Relaxed structures: P63/mmc La(0001) on P-3m1 SrZn2P2(0001)

9 cells of La(0001) on 7 of SrZn2P2(0001), with [1-210] along [5-4-10]; the film is strained by −4.3% and −4.3% in the plane and +7.0% along its normal. The learned potential PET-MAD placed the film on the substrate, for up to three pairs of terminations. DFT then relaxed up to 6 Å on each side of the interface, with the rest of the substrate held and the rest of the film rigid, and the same atoms of each slab alone.

The interface (La36P56Sr28Zn56), relaxed in r2SCAN+rVV10:
176
Lattice="-2.034 10.5691 0 -8.1361 -7.0461 0 0 0 51.2" pbc="T T F"
Zn -8.138 -2.347 6.835
Zn -4.07 -2.347 6.835
Zn -6.104 1.176 6.835
Zn -2.036 1.176 6.835
Zn -8.138 4.699 6.835
Zn -4.07 4.699 6.835
Zn -2.036 8.222 6.835
P -8.139 -4.697 7.182
P -6.105 -1.174 7.182
P -2.037 -1.174 7.182
P -8.139 2.349 7.182
P -4.071 2.349 7.182
P -6.105 5.872 7.182
P -2.037 5.872 7.182
Sr -6.104 -3.522 9.248
Sr -8.138 0.001 9.248
Sr -4.07 0.001 9.248
Sr -0.002 0.001 9.248
Sr -6.104 3.524 9.248
Sr -2.036 3.524 9.248
Sr -4.07 7.047 9.248
P -8.137 -2.349 11.183
P -4.069 -2.349 11.183
P -6.103 1.174 11.183
P -2.035 1.174 11.183
P -8.137 4.697 11.183
P -4.069 4.697 11.183
P -2.035 8.22 11.183
Zn -8.136 -4.697 11.847
Zn -6.102 -1.174 11.847
Zn -2.034 -1.174 11.847
Zn -8.136 2.349 11.847
Zn -4.068 2.349 11.847
Zn -6.102 5.872 11.847
Zn -2.034 5.872 11.847
Zn -8.136 -2.349 13.69
Zn -4.068 -2.349 13.69
Zn -6.102 1.174 13.69
Zn -2.034 1.174 13.69
Zn -8.136 4.697 13.69
Zn -4.068 4.697 13.69
Zn -2.034 8.22 13.69
P -8.136 -4.697 14.357
P -6.102 -1.174 14.357
P -2.034 -1.174 14.357
P -8.136 2.349 14.357
P -4.068 2.349 14.357
P -6.102 5.872 14.357
P -2.034 5.872 14.357
Sr -6.102 -3.523 16.308
Sr -8.136 0 16.308
Sr -4.068 0 16.308
Sr 0 0 16.308
Sr -6.102 3.523 16.308
Sr -2.034 3.523 16.308
Sr -4.068 7.046 16.308
P -8.136 -2.349 18.259
P -4.068 -2.349 18.259
P -6.102 1.174 18.259
P -2.034 1.174 18.259
P -8.136 4.697 18.259
P -4.068 4.697 18.259
P -2.034 8.22 18.259
Zn -8.136 -4.697 18.926
Zn -6.102 -1.174 18.926
Zn -2.034 -1.174 18.926
Zn -8.136 2.349 18.926
Zn -4.068 2.349 18.926
Zn -6.102 5.872 18.926
Zn -2.034 5.872 18.926
Zn -8.136 -2.349 20.769
Zn -4.068 -2.349 20.769
Zn -6.102 1.174 20.769
Zn -2.034 1.174 20.769
Zn -8.136 4.697 20.769
Zn -4.068 4.697 20.769
Zn -2.034 8.22 20.769
P -8.136 -4.697 21.436
P -6.102 -1.174 21.436
P -2.034 -1.174 21.436
P -8.136 2.349 21.436
P -4.068 2.349 21.436
P -6.102 5.872 21.436
P -2.034 5.872 21.436
Sr -6.102 -3.523 23.387
Sr -8.136 0 23.387
Sr -4.068 0 23.387
Sr 0 0 23.387
Sr -6.102 3.523 23.387
Sr -2.034 3.523 23.387
Sr -4.068 7.046 23.387
P -8.136 -2.349 25.338
P -4.068 -2.349 25.338
P -6.102 1.174 25.338
P -2.034 1.174 25.338
P -8.136 4.697 25.338
P -4.068 4.697 25.338
P -2.034 8.22 25.338
Zn -8.136 -4.697 26.005
Zn -6.102 -1.174 26.005
Zn -2.034 -1.174 26.005
Zn -8.136 2.349 26.005
Zn -4.068 2.349 26.005
Zn -6.102 5.872 26.005
Zn -2.034 5.872 26.005
Zn -8.136 -2.349 27.848
Zn -4.068 -2.349 27.848
Zn -6.102 1.174 27.848
Zn -2.034 1.174 27.848
Zn -8.136 4.697 27.848
Zn -4.068 4.697 27.848
Zn -2.034 8.22 27.848
P -8.137 -4.698 28.508
P -6.099 -1.171 28.528
P -2.044 -1.163 28.502
P -8.135 2.344 28.528
P -4.072 2.349 28.53
P -6.106 5.856 28.503
P -2.017 5.875 28.503
Sr -6.078 -3.536 30.432
Sr -0.023 -0.016 30.435
Sr -2.037 3.55 30.437
Sr -4.063 7.045 30.381
Sr -8.113 -0.008 30.506
Sr -4.072 0.024 30.504
Sr -6.12 3.509 30.505
P -4.015 -2.429 32.327
P -4.028 4.777 32.348
P -2.122 8.222 32.352
P -8.045 -2.319 32.613
P -2.115 1.238 32.624
P -8.157 4.596 32.614
Zn -8.139 -4.702 32.651
P -6.105 1.171 32.757
Zn -5.831 -1.234 33.13
Zn -2.106 -1.232 33.149
Zn -8.305 2.142 33.138
Zn -4.17 2.604 33.143
Zn -6.028 5.838 33.153
Zn -2.052 5.968 33.152
La -6.39 -3.855 34.923
La -0.139 0.369 34.897
La -1.651 3.454 34.894
La -7.618 -0.399 35.288
La -3.979 0.643 35.324
La -6.709 3.296 35.327
La -3.796 -2.461 35.413
La -4.115 5.044 35.451
La -2.274 8.006 35.466
La -8.201 -4.654 38.418
La -9.113 -1.276 38.425
La -2.424 -0.177 38.43
La -6.133 1.233 38.376
La -6.76 5.089 38.422
La -5.518 -2.167 38.459
La -3.448 3.352 38.507
La -9.289 2.512 38.571
La -4.08 7.078 38.805
La -6.114 -4.268 41.515
La -3.402 -1.92 41.515
La -6.792 -0.745 41.515
La -0.69 0.429 41.515
La -4.08 1.603 41.515
La -7.47 2.778 41.515
La -1.368 3.952 41.515
La -4.758 5.126 41.515
La -2.046 7.475 41.515
La -7.466 -2.719 44.507
La -4.754 -0.37 44.507
La -8.145 0.804 44.507
La -2.042 1.979 44.507
La -5.432 3.153 44.507
La -8.822 4.327 44.507
La -2.72 5.502 44.507
La -6.11 6.676 44.507
La -3.398 9.025 44.507

The strained slab of P63/mmc La(0001) alone (La36), relaxed in r2SCAN+rVV10:
36
Lattice="-2.034 10.5691 0 -8.1361 -7.0461 0 0 0 23.04" pbc="T T F"
La -6.026 -4.061 7.023
La -3.991 1.787 7.012
La -1.962 7.7 7.113
La -6.61 -0.475 7.337
La -0.496 0.719 7.329
La -4.574 5.401 7.333
La -3.327 -1.814 7.465
La -7.374 2.904 7.473
La -1.266 4.068 7.456
La -8.725 -0.773 10.108
La -2.623 0.413 10.081
La -6.698 5.11 10.133
La -5.42 -2.104 10.216
La -5.885 1.45 10.227
La -9.496 2.592 10.212
La -3.388 3.743 10.179
La -3.861 7.316 10.25
La -7.927 -4.424 10.266
La -5.959 -4.019 13.263
La -3.247 -1.67 13.263
La -6.637 -0.496 13.263
La -0.535 0.679 13.263
La -3.925 1.853 13.263
La -7.315 3.027 13.263
La -1.213 4.202 13.263
La -4.603 5.376 13.263
La -1.891 7.725 13.263
La -7.311 -2.469 16.255
La -4.599 -0.12 16.255
La -7.989 1.054 16.255
La -1.887 2.228 16.255
La -5.277 3.403 16.255
La -8.667 4.577 16.255
La -2.565 5.751 16.255
La -5.955 6.926 16.255
La -3.243 9.274 16.255
